Relaxed structures from a DFT study of Sc on Zn's site at the I1 stacking fault on (0001) in ZnO (P63mc)

They can include metastable forms and reference structures, such as a clean host or a free molecule. Learned potentials proposed many of the starting structures, and made any amorphous part.

A guest at one site (O108ScZn107, charge +1), relaxed in r2SCAN:
216
Lattice="9.7068 -5.6042 0 0 11.2085 0 -1.6178 0.934 23.4646" pbc="T T T"
Zn 8.09 -2.803 0.001
Zn -0.001 0.002 0.001
Zn 3.235 0.002 0.001
Zn 1.617 2.802 0.007
Zn 4.851 2.801 0.001
Zn 0.001 5.602 0.001
Zn 3.233 5.602 0.001
O 4.852 -2.803 1.974
O 8.092 -2.805 1.983
O -0.001 0.005 1.983
O 3.235 0.005 1.983
O 6.472 -0.001 1.974
O 1.617 2.802 1.991
O 4.848 2.799 1.983
O 8.088 2.802 1.974
O 0.004 5.601 1.983
O 3.23 5.601 1.983
O 6.469 5.603 1.974
O 1.617 8.408 1.974
Zn 4.854 -0.935 2.589
Zn 8.088 -0.934 2.591
Zn 0.001 1.869 2.613
Zn 3.232 1.869 2.613
Zn 6.471 1.867 2.589
Zn 1.617 4.667 2.613
Zn 4.852 4.67 2.591
Zn 8.087 4.67 2.589
Zn 0 7.473 2.589
Zn 3.234 7.473 2.589
Zn 6.47 7.471 2.589
Zn 1.617 10.274 2.591
O 4.854 -0.934 4.574
O 8.087 -0.934 4.577
O 0.005 1.871 4.606
O 3.229 1.871 4.606
O 6.471 1.867 4.574
O 1.617 4.663 4.606
O 4.854 4.671 4.577
O 8.087 4.67 4.574
O 0 7.473 4.574
O 3.234 7.473 4.574
O 6.47 7.471 4.574
O 1.617 10.273 4.577
Zn 4.853 -2.802 5.184
Zn 8.079 -2.799 5.186
Zn 3.236 -0.01 5.186
Zn 6.469 0 5.189
Zn 1.617 2.802 5.232
Zn 4.862 2.806 5.186
Zn 8.088 2.802 5.185
Zn -0.009 5.61 5.187
Zn 3.243 5.61 5.186
Zn 6.471 5.605 5.189
Zn 1.617 8.405 5.189
Zn -0.002 11.198 5.187
O 4.852 -2.803 7.17
O 8.075 -2.799 7.179
O 3.238 -0.013 7.179
O 6.471 -0.001 7.175
O 4.865 2.806 7.179
O 8.088 2.802 7.17
O -0.011 5.613 7.179
O 3.244 5.613 7.179
O 6.469 5.603 7.175
O 1.617 8.407 7.175
O -0.004 11.195 7.179
O 1.617 2.802 7.261
Zn -0.04 1.845 7.75
Zn 3.274 1.845 7.75
Zn 1.617 4.715 7.75
Zn 4.863 -0.943 7.791
Zn 8.083 -0.931 7.795
Zn 6.482 1.863 7.791
Zn 4.857 4.673 7.795
Zn 8.078 4.662 7.791
Zn -0.003 7.485 7.791
Zn 3.236 7.485 7.79
Zn 6.458 7.467 7.791
Zn 1.617 10.268 7.795
O 1.618 -0.915 9.781
O 4.871 -0.94 9.774
O 8.105 -0.944 9.781
O -0.028 1.852 9.777
O 3.262 1.852 9.777
O 6.485 1.855 9.774
O 1.618 4.701 9.777
O 4.837 4.66 9.781
O 8.07 4.664 9.775
O 0.004 7.491 9.774
O 3.231 7.491 9.774
O 6.456 7.459 9.774
Zn 4.853 -2.802 10.418
Zn 8.031 -2.801 10.42
Zn 3.263 -0.051 10.42
Zn 6.483 -0.007 10.417
Sc 1.617 2.802 10.362
Zn 4.911 2.804 10.42
Zn 8.089 2.802 10.418
Zn 6.459 5.597 10.417
Zn -0.031 5.653 10.42
Zn 3.266 5.653 10.42
Zn 1.618 8.42 10.417
Zn -0.028 11.157 10.42
O 4.853 -2.803 12.394
O 8.094 -2.806 12.391
O 0 0.006 12.391
O 3.236 0.005 12.391
O 6.477 -0.004 12.393
O 1.619 2.802 12.364
O 4.849 2.798 12.391
O 8.089 2.802 12.394
O 0.006 5.601 12.391
O 3.23 5.601 12.391
O 6.466 5.601 12.393
O 1.618 8.412 12.393
Zn 3.238 -1.87 13.041
Zn 6.469 -1.87 13.041
Zn 4.863 0.928 13.041
Zn 8.089 0.936 13.041
Zn 6.474 3.735 13.041
Zn 1.618 6.548 13.041
Zn 4.854 6.541 13.041
Zn 8.08 6.533 13.041
Zn -0.002 9.338 13.041
Zn 1.618 0.904 13.061
Zn -0.025 3.751 13.061
Zn 3.262 3.751 13.061
O 8.089 -4.671 15.006
O 3.236 -1.866 15.007
O 6.473 -1.87 15.007
O 1.618 0.937 15.01
O 4.853 0.934 15.006
O 8.091 0.932 15.007
O 0.004 3.734 15.009
O 3.233 3.734 15.01
O 6.469 3.735 15.007
O 1.618 6.538 15.006
O 4.852 6.537 15.007
O 0 9.342 15.007
Zn 4.854 -2.803 15.65
Zn 8.089 2.802 15.65
Zn 8.086 -2.805 15.655
Zn 3.24 -0.002 15.655
Zn 6.473 -0.001 15.65
Zn 1.618 2.802 15.663
Zn 4.857 2.799 15.655
Zn 0.001 5.608 15.655
Zn 3.235 5.608 15.655
Zn 6.47 5.603 15.65
Zn 1.618 8.407 15.65
Zn -0.004 11.207 15.655
O 4.854 -2.803 17.618
O 8.09 -2.802 17.621
O 0 0 17.621
O 3.235 0 17.622
O 6.471 0 17.619
O 1.618 2.802 17.626
O 4.853 2.802 17.622
O 8.089 2.802 17.618
O 0 5.603 17.621
O 3.235 5.603 17.621
O 6.471 5.604 17.619
O 1.618 8.406 17.619
Zn 8.088 -4.671 18.259
Zn 6.471 -1.868 18.257
Zn 1.618 0.933 18.262
Zn 4.854 0.933 18.26
Zn 8.089 0.934 18.257
Zn -0.001 3.736 18.262
Zn 3.236 3.736 18.262
Zn 6.472 3.736 18.257
Zn 1.618 6.538 18.259
Zn 4.854 6.538 18.258
Zn 0 9.339 18.258
Zn 3.236 9.339 18.257
O 8.089 -4.67 20.231
O 3.235 -1.869 20.23
O 6.472 -1.869 20.23
O 1.617 0.934 20.233
O 4.854 0.933 20.232
O 8.089 0.933 20.23
O -0.001 3.736 20.233
O 3.234 3.736 20.233
O 6.471 3.736 20.23
O 1.617 6.537 20.231
O 4.852 6.538 20.23
O -0.001 9.341 20.23
Zn 4.854 -2.802 20.86
Zn 8.089 -2.802 20.864
Zn -0.001 0 20.863
Zn 3.235 0 20.861
Zn 6.472 -0.001 20.862
Zn 1.616 2.802 20.865
Zn 4.853 2.802 20.861
Zn 8.089 2.801 20.86
Zn -0.001 5.603 20.864
Zn 3.234 5.604 20.863
Zn 6.471 5.604 20.86
Zn 1.617 8.405 20.86
O 4.855 -2.801 22.837
O 8.09 -2.801 22.841
O -0.001 0.001 22.84
O 3.233 0.001 22.838
O 6.472 -0.001 22.84
O 1.615 2.803 22.842
O 4.851 2.803 22.838
O 8.088 2.799 22.837
O -0.001 5.602 22.841
O 3.233 5.603 22.84
O 6.472 5.605 22.837
O 1.617 8.404 22.837
Zn 3.235 -1.869 23.457
Zn 4.853 0.933 23.457
Zn 6.471 3.736 23.457
Zn 4.853 6.538 23.457
Zn -0.001 9.34 23.457

A guest at one site (O108ScZn107, charge +1), relaxed in r2SCAN:
216
Lattice="9.7068 -5.6042 0 0 11.2085 0 -1.6178 0.934 23.4646" pbc="T T T"
Zn 8.089 -2.803 0.004
Zn -0.001 -0.001 0.005
Zn 3.236 -0.001 0.006
Zn 6.473 -0.001 0.003
Zn 1.617 2.802 0.005
Zn 4.854 2.802 0.004
Zn 8.09 2.802 0.004
Zn 0.001 5.603 0.003
Zn 3.236 5.603 0.004
Zn 6.472 5.603 0.003
Zn 1.618 8.405 0.004
Zn 4.854 8.405 0.003
O 4.854 -2.803 1.98
O 8.09 -2.803 1.98
O 0 0 1.981
O 3.235 0 1.982
O 6.471 -0.001 1.979
O 1.617 2.801 1.981
O 4.852 2.801 1.98
O 8.089 2.802 1.979
O 0.001 5.604 1.979
O 3.235 5.603 1.979
O 6.471 5.603 1.979
O 1.618 8.407 1.98
Zn 6.472 -3.737 2.602
Zn 1.617 -0.934 2.606
Zn 4.853 -0.935 2.603
Zn 8.089 -0.935 2.602
Zn 0 1.867 2.606
Zn 3.235 1.868 2.606
Zn 6.471 1.868 2.601
Zn 1.618 4.669 2.605
Zn 4.853 4.669 2.602
Zn 8.089 4.67 2.604
Zn 0 7.472 2.602
Zn 3.235 7.472 2.601
O 6.472 -3.737 4.582
O 1.617 -0.933 4.588
O 4.853 -0.934 4.585
O 8.089 -0.935 4.582
O 0.001 1.867 4.588
O 3.234 1.867 4.588
O 6.47 1.868 4.582
O 1.618 4.669 4.586
O 4.853 4.669 4.582
O 8.089 4.67 4.586
O 0 7.473 4.582
O 3.235 7.473 4.582
Zn 8.088 -2.802 5.2
Zn -0.001 -0.001 5.205
Zn 3.236 -0.001 5.204
Zn 6.472 0 5.197
Zn 1.618 2.802 5.205
Zn 4.854 2.802 5.2
Zn 8.088 2.8 5.198
Zn -0.001 5.605 5.198
Zn 3.236 5.605 5.197
Zn 6.469 5.604 5.198
Zn 1.618 8.406 5.2
Zn 4.854 8.405 5.197
O 8.089 -2.803 7.186
O 3.237 -0.001 7.193
O 6.475 -0.001 7.182
O 1.617 2.804 7.194
O 4.852 2.801 7.186
O 8.086 2.799 7.182
O -0.002 5.608 7.182
O 3.237 5.608 7.182
O 6.467 5.604 7.182
O 1.617 8.407 7.186
O 4.855 8.403 7.182
O -0.002 11.207 7.194
Zn 4.862 -0.939 7.787
Zn 8.091 -0.934 7.796
Zn -0.003 1.869 7.796
Zn 3.238 1.869 7.796
Zn 6.469 1.866 7.796
Zn 1.617 4.68 7.787
Zn 4.85 4.67 7.796
Zn 8.08 4.665 7.787
Zn -0.002 7.475 7.796
Zn 3.236 7.475 7.796
Zn 6.472 7.47 7.796
Zn 1.618 10.271 7.795
O 6.479 -3.741 9.783
O 1.618 -0.927 9.794
O 4.867 -0.942 9.778
O 8.098 -0.938 9.783
O 0.005 1.865 9.794
O 3.23 1.865 9.794
O 6.464 1.863 9.783
O 1.618 4.687 9.779
O 4.845 4.667 9.783
O 8.075 4.663 9.778
O -0.001 7.482 9.783
O 3.237 7.482 9.783
Zn 8.088 -2.801 10.402
Zn 3.26 -0.014 10.351
Zn 6.483 -0.004 10.396
Zn 1.618 2.831 10.351
Zn 4.855 2.803 10.401
Zn 8.08 2.794 10.396
Zn -0.002 5.617 10.396
Zn 3.238 5.617 10.396
Zn 6.459 5.601 10.396
Zn 1.618 8.405 10.401
Zn 4.863 8.399 10.396
Zn -0.025 11.195 10.351
O 4.87 -2.806 12.386
O 8.104 -2.81 12.395
O 3.25 -0.007 12.388
O 6.483 -0.011 12.386
O 1.618 2.819 12.388
O 4.839 2.794 12.395
O 8.074 2.799 12.386
O 0.005 5.621 12.386
O 3.232 5.621 12.386
O 6.46 5.593 12.386
O 1.618 8.424 12.394
O -0.013 11.201 12.388
Zn 6.482 -1.874 13.028
Sc 1.618 0.935 13.026
Zn 4.907 0.935 13.028
Zn 8.089 0.935 13.026
Zn 6.461 3.731 13.027
Zn -0.027 3.782 13.028
Zn 3.263 3.782 13.028
Zn 4.854 6.539 13.026
Zn 8.037 6.539 13.028
Zn 1.618 6.551 13.027
Zn -0.025 9.295 13.028
Zn 3.262 9.295 13.028
O 8.097 -4.671 14.997
O 3.234 -1.861 14.996
O 6.472 -1.868 15
O 1.618 0.934 15.013
O 4.846 0.933 14.997
O 8.089 0.934 14.999
O 0.005 3.731 14.997
O 3.231 3.731 14.997
O 6.471 3.736 15
O 1.618 6.539 15
O 4.854 6.539 14.998
O 0.003 9.348 14.997
Zn 4.857 -2.805 15.644
Zn 8.086 -2.8 15.646
Zn 6.475 -0.001 15.644
Zn 4.857 2.804 15.646
Zn 8.087 2.8 15.644
Zn 0 5.608 15.644
Zn 3.237 5.608 15.644
Zn 6.468 5.603 15.644
Zn 1.618 8.403 15.646
Zn 3.27 -0.019 15.686
Zn 1.618 2.841 15.686
Zn -0.033 11.189 15.686
O 4.852 -2.802 17.611
O 8.091 -2.803 17.612
O 0.002 0 17.631
O 3.235 0 17.631
O 6.47 0 17.611
O 1.618 2.8 17.63
O 4.853 2.801 17.612
O 8.091 2.803 17.611
O 0.001 5.602 17.611
O 3.236 5.601 17.61
O 6.474 5.604 17.61
O 1.618 8.407 17.612
Zn 8.083 -4.667 18.266
Zn 6.471 -1.868 18.254
Zn 1.618 0.934 18.277
Zn 4.861 0.937 18.266
Zn 8.09 0.933 18.254
Zn -0.006 3.739 18.266
Zn 3.243 3.739 18.266
Zn 6.473 3.736 18.254
Zn 1.618 6.536 18.254
Zn 4.854 6.538 18.253
Zn 0.001 9.332 18.266
Zn 3.236 9.332 18.266
O 8.089 -4.67 20.231
O 3.236 -1.869 20.231
O 6.472 -1.869 20.223
O 1.618 0.933 20.239
O 4.855 0.934 20.231
O 8.09 0.933 20.222
O 0 3.736 20.231
O 3.237 3.736 20.231
O 6.472 3.735 20.223
O 1.618 6.538 20.223
O 4.854 6.538 20.222
O 0 9.339 20.231
Zn 4.856 -2.804 20.864
Zn 8.088 -2.802 20.868
Zn 3.238 -0.002 20.87
Zn 6.474 -0.002 20.864
Zn 1.618 2.804 20.87
Zn 4.856 2.803 20.867
Zn 8.087 2.8 20.864
Zn 0 5.606 20.864
Zn 3.236 5.606 20.864
Zn 6.47 5.603 20.864
Zn 1.618 8.404 20.868
Zn -0.002 11.207 20.87
O 4.854 -2.803 22.836
O 8.089 -2.803 22.838
O 0 -0.001 22.84
O 3.236 -0.001 22.84
O 6.472 -0.001 22.836
O 1.618 2.802 22.841
O 4.854 2.802 22.838
O 8.089 2.801 22.836
O 0 5.604 22.836
O 3.236 5.604 22.836
O 6.471 5.603 22.836
O 1.618 8.405 22.838

A guest at one site (O108ScZn107, charge +1), relaxed in r2SCAN:
216
Lattice="9.7068 -5.6042 0 0 11.2085 0 -1.6178 0.934 23.4646" pbc="T T T"
Zn 3.236 0.003 0.005
Zn 1.62 2.801 0.005
Zn 4.851 2.801 0.004
O 8.089 -2.801 1.967
O 3.236 0.007 1.997
O 6.472 -0.001 1.969
O 1.624 2.799 1.998
O 4.848 2.799 1.997
O 8.09 2.803 1.966
O -0.001 5.604 1.967
O 3.236 5.606 1.969
O 6.473 5.604 1.966
O 1.619 8.405 1.967
O 4.853 8.405 1.967
O -0.001 11.208 1.969
Zn 6.471 -3.736 2.577
Zn 4.861 -0.94 2.579
Zn 8.09 -0.935 2.581
Zn -0.009 1.864 2.579
Zn 3.236 1.868 2.623
Zn 6.48 1.864 2.579
Zn 1.617 4.68 2.579
Zn 4.855 4.68 2.579
Zn 8.088 4.67 2.581
Zn 0 7.472 2.577
Zn 3.236 7.474 2.581
Zn 1.61 10.269 2.579
O 6.472 -3.736 4.562
O 4.863 -0.942 4.571
O 8.088 -0.933 4.567
O -0.012 1.864 4.571
O 3.236 1.868 4.65
O 6.484 1.864 4.571
O 1.615 4.683 4.571
O 4.856 4.683 4.571
O 8.09 4.671 4.567
O 0 7.472 4.562
O 3.236 7.471 4.567
O 1.609 10.266 4.571
Zn 3.236 -0.044 5.143
Zn 1.58 2.824 5.143
Zn 4.892 2.824 5.143
Zn 8.077 -2.797 5.182
Zn 6.476 -0.003 5.188
Zn 8.101 2.807 5.182
Zn -0.01 5.612 5.182
Zn 3.236 5.61 5.188
Zn 6.482 5.612 5.182
Zn 1.616 8.394 5.182
Zn 4.856 8.394 5.182
Zn -0.005 11.206 5.188
O 8.075 -2.79 7.166
O 0.016 0.009 7.175
O 3.236 -0.03 7.171
O 6.456 0.009 7.175
O 1.592 2.817 7.171
O 4.88 2.817 7.17
O 8.103 2.814 7.166
O -0.018 5.61 7.166
O 3.236 5.586 7.175
O 6.489 5.61 7.166
O 1.622 8.388 7.166
O 4.85 8.388 7.166
Zn 6.471 -3.736 7.809
Zn 4.883 -0.983 7.811
Zn 8.079 -0.928 7.808
Zn -0.057 1.867 7.811
Sc 3.236 1.868 7.761
Zn 6.529 1.867 7.811
Zn 1.591 4.72 7.811
Zn 4.881 4.72 7.811
Zn 8.1 4.676 7.808
Zn 0 7.472 7.809
Zn 3.236 7.46 7.808
Zn 1.588 10.225 7.811
O 6.471 -3.736 9.78
O 1.621 -0.93 9.778
O 4.85 -0.93 9.778
O 8.089 -0.934 9.779
O 0.005 1.869 9.778
O 3.236 1.868 9.757
O 6.466 1.869 9.778
O 1.62 4.665 9.778
O 4.851 4.665 9.778
O 8.089 4.67 9.779
O 0 7.472 9.78
O 3.236 7.472 9.779
Zn 8.085 -2.8 10.427
Zn 6.475 -0.002 10.428
Zn 8.093 2.804 10.428
Zn -0.003 5.607 10.427
Zn 3.236 5.609 10.428
Zn 6.475 5.606 10.428
Zn 1.618 8.402 10.427
Zn 4.854 8.402 10.428
Zn -0.004 11.206 10.428
Zn 3.236 -0.032 10.455
Zn 1.591 2.818 10.454
Zn 4.881 2.818 10.455
O 4.853 -2.8 12.399
O 8.091 -2.803 12.398
O 0 0 12.398
O 3.235 0.004 12.406
O 6.471 0 12.398
O 1.621 2.8 12.406
O 4.85 2.8 12.406
O 8.086 2.801 12.399
O 0.002 5.603 12.398
O 3.235 5.604 12.398
O 6.469 5.602 12.398
O 1.618 8.409 12.398
Zn 6.473 -1.869 13.043
Zn 8.091 0.933 13.043
Zn -0.003 3.738 13.048
Zn 6.474 3.738 13.049
Zn 1.618 6.54 13.043
Zn 4.853 6.54 13.043
Zn 8.087 6.537 13.043
Zn -0.002 9.339 13.043
Zn 3.235 9.336 13.049
Zn 1.612 0.931 13.053
Zn 4.859 0.931 13.054
Zn 3.235 3.742 13.053
O 8.088 -4.671 15.011
O 3.235 -1.867 15.015
O 6.472 -1.868 15.012
O 1.617 0.934 15.017
O 4.853 0.934 15.018
O 8.089 0.933 15.012
O 0.001 3.735 15.014
O 3.235 3.736 15.018
O 6.47 3.736 15.015
O 1.618 6.539 15.011
O 4.853 6.539 15.012
O -0.001 9.34 15.012
Zn 4.854 -2.802 15.651
Zn 8.089 -2.803 15.651
Zn 3.235 0 15.655
Zn 6.473 -0.001 15.653
Zn 1.617 2.802 15.655
Zn 4.853 2.802 15.655
Zn 8.089 2.801 15.651
Zn 0.001 5.604 15.651
Zn 3.235 5.606 15.653
Zn 6.47 5.605 15.651
Zn 1.616 8.406 15.651
Zn -0.002 11.207 15.653
O 4.854 -2.802 17.623
O 8.09 -2.802 17.623
O 0 0.001 17.624
O 3.235 0.001 17.626
O 6.471 0 17.625
O 1.618 2.802 17.626
O 4.852 2.802 17.626
O 8.089 2.802 17.623
O 0 5.603 17.623
O 3.235 5.604 17.624
O 6.472 5.605 17.624
O 1.618 8.406 17.624
Zn 8.09 -4.67 18.256
Zn 3.236 -1.868 18.254
Zn 6.472 -1.869 18.254
Zn 1.617 0.935 18.258
Zn 4.853 0.934 18.257
Zn 8.09 0.934 18.254
Zn 0 3.736 18.257
Zn 3.235 3.736 18.258
Zn 6.471 3.736 18.254
Zn 1.617 6.537 18.256
Zn 4.853 6.538 18.254
Zn 0 9.341 18.254
O 8.09 -4.669 20.233
O 3.236 -1.866 20.231
O 6.473 -1.869 20.231
O 1.618 0.936 20.234
O 4.852 0.935 20.234
O 8.091 0.933 20.231
O 0.002 3.735 20.233
O 3.233 3.735 20.234
O 6.469 3.735 20.231
O 1.618 6.537 20.233
O 4.851 6.537 20.231
O 0 9.343 20.231
Zn 4.853 -2.802 20.85
Zn 8.091 -2.801 20.858
Zn 0.002 0.001 20.858
Zn 3.234 0.001 20.858
Zn 6.471 0 20.85
Zn 1.618 2.802 20.864
Zn 4.851 2.803 20.858
Zn 8.089 2.802 20.85
Zn 0 5.602 20.858
Zn 3.235 5.602 20.858
Zn 6.471 5.604 20.85
Zn 1.618 8.406 20.85
O 4.854 -2.802 22.831
O 8.094 -2.799 22.84
O 0.005 0.003 22.84
O 3.231 0.003 22.84
O 6.47 0.001 22.831
O 1.618 2.802 22.847
O 4.849 2.805 22.84
O 8.089 2.802 22.831
O 0 5.599 22.84
O 3.236 5.599 22.84
O 6.473 5.605 22.831
O 1.618 8.405 22.831
Zn 6.471 -1.867 23.446
Zn -1.618 0.934 23.448
Zn 4.854 0.934 23.448
Zn 8.088 0.934 23.446
Zn 6.472 3.737 23.446
Zn 1.618 6.538 23.448
Zn 4.855 6.538 23.446
Zn 0.001 9.339 23.446
Zn 3.235 9.339 23.446

A guest at one site (O108ScZn107, charge +1), relaxed in r2SCAN:
216
Lattice="9.7068 -5.6042 0 0 11.2085 0 -1.6178 0.934 23.4646" pbc="T T T"
Zn 8.088 -2.802 0.006
Zn 0 -0.001 0.008
Zn 3.236 -0.002 0.012
Zn 6.473 -0.001 0.009
Zn 1.616 2.803 0.011
Zn 4.855 2.803 0.012
Zn 8.091 2.802 0.006
Zn -0.001 5.604 0.006
Zn 3.236 5.605 0.008
Zn 6.473 5.605 0.007
Zn 1.618 8.405 0.007
Zn 4.854 8.404 0.006
O 4.854 -2.803 1.978
O 8.09 -2.802 1.978
O 0 0 1.979
O 3.236 0 1.982
O 6.472 -0.001 1.98
O 1.618 2.802 1.982
O 4.853 2.802 1.982
O 8.09 2.802 1.978
O 0.001 5.603 1.978
O 3.236 5.604 1.979
O 6.471 5.604 1.979
O 1.618 8.406 1.979
Zn 6.472 -3.736 2.609
Zn 1.617 -0.934 2.611
Zn 4.854 -0.935 2.61
Zn 8.091 -0.935 2.61
Zn 0 1.868 2.612
Zn 3.235 1.868 2.613
Zn 6.472 1.868 2.61
Zn 1.618 4.67 2.612
Zn 4.853 4.67 2.611
Zn 8.09 4.67 2.609
Zn 0.001 7.471 2.609
Zn 3.236 7.472 2.609
O 6.474 -3.735 4.585
O 1.618 -0.933 4.587
O 4.853 -0.933 4.586
O 8.091 -0.935 4.587
O 0.002 1.869 4.588
O 3.235 1.869 4.589
O 6.47 1.869 4.586
O 1.618 4.669 4.588
O 4.853 4.67 4.587
O 8.091 4.671 4.586
O 0.001 7.47 4.585
O 3.236 7.47 4.586
Zn 4.854 -2.802 5.205
Zn 8.091 -2.803 5.213
Zn 0.001 0.002 5.212
Zn 3.236 0.002 5.212
Zn 6.473 -0.001 5.206
Zn 1.618 2.802 5.216
Zn 4.852 2.802 5.212
Zn 8.09 2.802 5.205
Zn 0.002 5.603 5.213
Zn 3.235 5.603 5.212
Zn 6.471 5.604 5.206
Zn 1.618 8.407 5.206
O 4.854 -2.802 7.186
O 8.093 -2.804 7.194
O 0 0.004 7.194
O 3.236 0.004 7.194
O 6.474 -0.002 7.187
O 1.618 2.802 7.198
O 4.85 2.8 7.194
O 8.09 2.802 7.186
O 0.004 5.602 7.194
O 3.232 5.602 7.194
O 6.469 5.603 7.187
O 1.618 8.409 7.186
Zn 1.618 -0.933 7.806
Zn 4.855 -0.934 7.8
Zn 8.09 -0.935 7.806
Zn 0.003 1.87 7.82
Zn 3.233 1.869 7.82
Zn 6.472 1.867 7.801
Zn 1.618 4.667 7.82
Zn 4.853 4.67 7.806
Zn 8.088 4.67 7.801
Zn 0.001 7.473 7.801
Zn 3.235 7.473 7.801
Zn 6.471 7.471 7.801
O 1.618 -0.932 9.792
O 4.856 -0.934 9.785
O 8.091 -0.935 9.792
O 0.007 1.872 9.811
O 3.229 1.872 9.811
O 6.473 1.866 9.785
O 1.618 4.662 9.811
O 4.852 4.669 9.792
O 8.087 4.67 9.785
O 0.002 7.474 9.785
O 3.235 7.474 9.785
O 6.471 7.47 9.785
Zn 4.854 -2.802 10.397
Zn 8.082 -2.804 10.399
Zn 3.241 -0.006 10.399
Zn 6.472 -0.001 10.401
Zn 1.618 2.802 10.441
Zn 4.862 2.8 10.399
Zn 8.09 2.802 10.397
Zn -0.002 5.611 10.399
Zn 3.239 5.611 10.399
Zn 6.471 5.604 10.402
Zn 1.618 8.407 10.401
Zn -0.005 11.203 10.399
O 4.854 -2.802 12.387
O 8.078 -2.805 12.397
O 3.244 -0.009 12.397
O 6.469 0.001 12.393
O 4.866 2.8 12.397
O 8.089 2.802 12.387
O -0.003 5.615 12.397
O 3.24 5.615 12.397
O 6.474 5.606 12.393
O 1.618 8.403 12.393
O -0.007 11.199 12.397
O 1.618 2.802 12.476
Zn 6.459 -1.862 13.009
Zn 1.618 0.89 12.972
Zn 4.857 0.932 13.014
Zn 8.078 0.942 13.009
Zn 6.484 3.742 13.009
Zn -0.037 3.758 12.972
Zn 3.274 3.758 12.972
Zn 1.618 6.542 13.014
Zn 4.865 6.546 13.009
Zn 8.086 6.536 13.014
Zn -0.001 9.327 13.009
Zn 3.237 9.327 13.009
O 8.105 -4.661 15.001
O 6.457 -1.856 14.993
O 1.618 0.904 14.999
O 4.838 0.943 15.001
O 8.071 0.94 14.993
O 6.486 3.748 14.993
O -0.026 3.751 14.999
O 3.262 3.751 14.999
O 1.618 6.519 15.001
O 4.872 6.544 14.993
O 0.004 9.321 14.993
O 3.232 9.321 14.993
Zn 4.854 -2.803 15.635
Zn 8.032 -2.804 15.638
Zn 3.266 -0.05 15.638
Zn 6.461 0.006 15.634
Sc 1.618 2.802 15.59
Zn 4.911 2.8 15.638
Zn 8.089 2.802 15.635
Zn 6.482 5.61 15.634
Zn -0.027 5.654 15.638
Zn 3.263 5.654 15.638
Zn 1.618 8.393 15.634
Zn -0.03 11.159 15.638
O 4.854 -2.803 17.607
O 8.095 -2.802 17.605
O 0.004 0.004 17.605
O 3.233 0.004 17.605
O 6.471 0 17.606
O 1.618 2.802 17.585
O 4.848 2.802 17.605
O 8.089 2.802 17.607
O 0.003 5.599 17.604
O 3.234 5.598 17.605
O 6.472 5.604 17.606
O 1.618 8.406 17.606
Zn 6.468 -1.867 18.253
Zn 1.618 0.902 18.281
Zn 4.857 0.931 18.254
Zn 8.086 0.936 18.253
Zn 6.475 3.737 18.253
Zn -0.027 3.751 18.28
Zn 3.263 3.751 18.281
Zn 1.618 6.542 18.254
Zn 4.857 6.54 18.253
Zn 8.086 6.535 18.254
Zn 0 9.336 18.253
Zn 3.236 9.336 18.253
O 8.091 -4.67 20.219
O 3.235 -1.867 20.219
O 6.473 -1.869 20.219
O 1.618 0.937 20.228
O 4.852 0.934 20.22
O 8.091 0.932 20.219
O 0.004 3.734 20.228
O 3.233 3.734 20.228
O 6.47 3.735 20.219
O 1.618 6.536 20.219
O 4.852 6.536 20.219
O 0.001 9.342 20.219
Zn 4.854 -2.803 20.862
Zn 8.085 -2.805 20.869
Zn 3.24 -0.003 20.87
Zn 6.472 -0.001 20.863
Zn 1.618 2.802 20.881
Zn 4.858 2.799 20.87
Zn 8.089 2.801 20.862
Zn 0 5.609 20.869
Zn 3.236 5.609 20.87
Zn 6.471 5.603 20.863
Zn 1.618 8.406 20.863
Zn -0.004 11.205 20.87
O 4.854 -2.803 22.831
O 8.09 -2.802 22.835
O 0.001 0 22.835
O 3.236 0 22.836
O 6.471 0 22.831
O 1.618 2.802 22.842
O 4.854 2.802 22.836
O 8.09 2.802 22.831
O 0.001 5.603 22.835
O 3.236 5.604 22.835
O 6.472 5.604 22.831
O 1.618 8.405 22.831
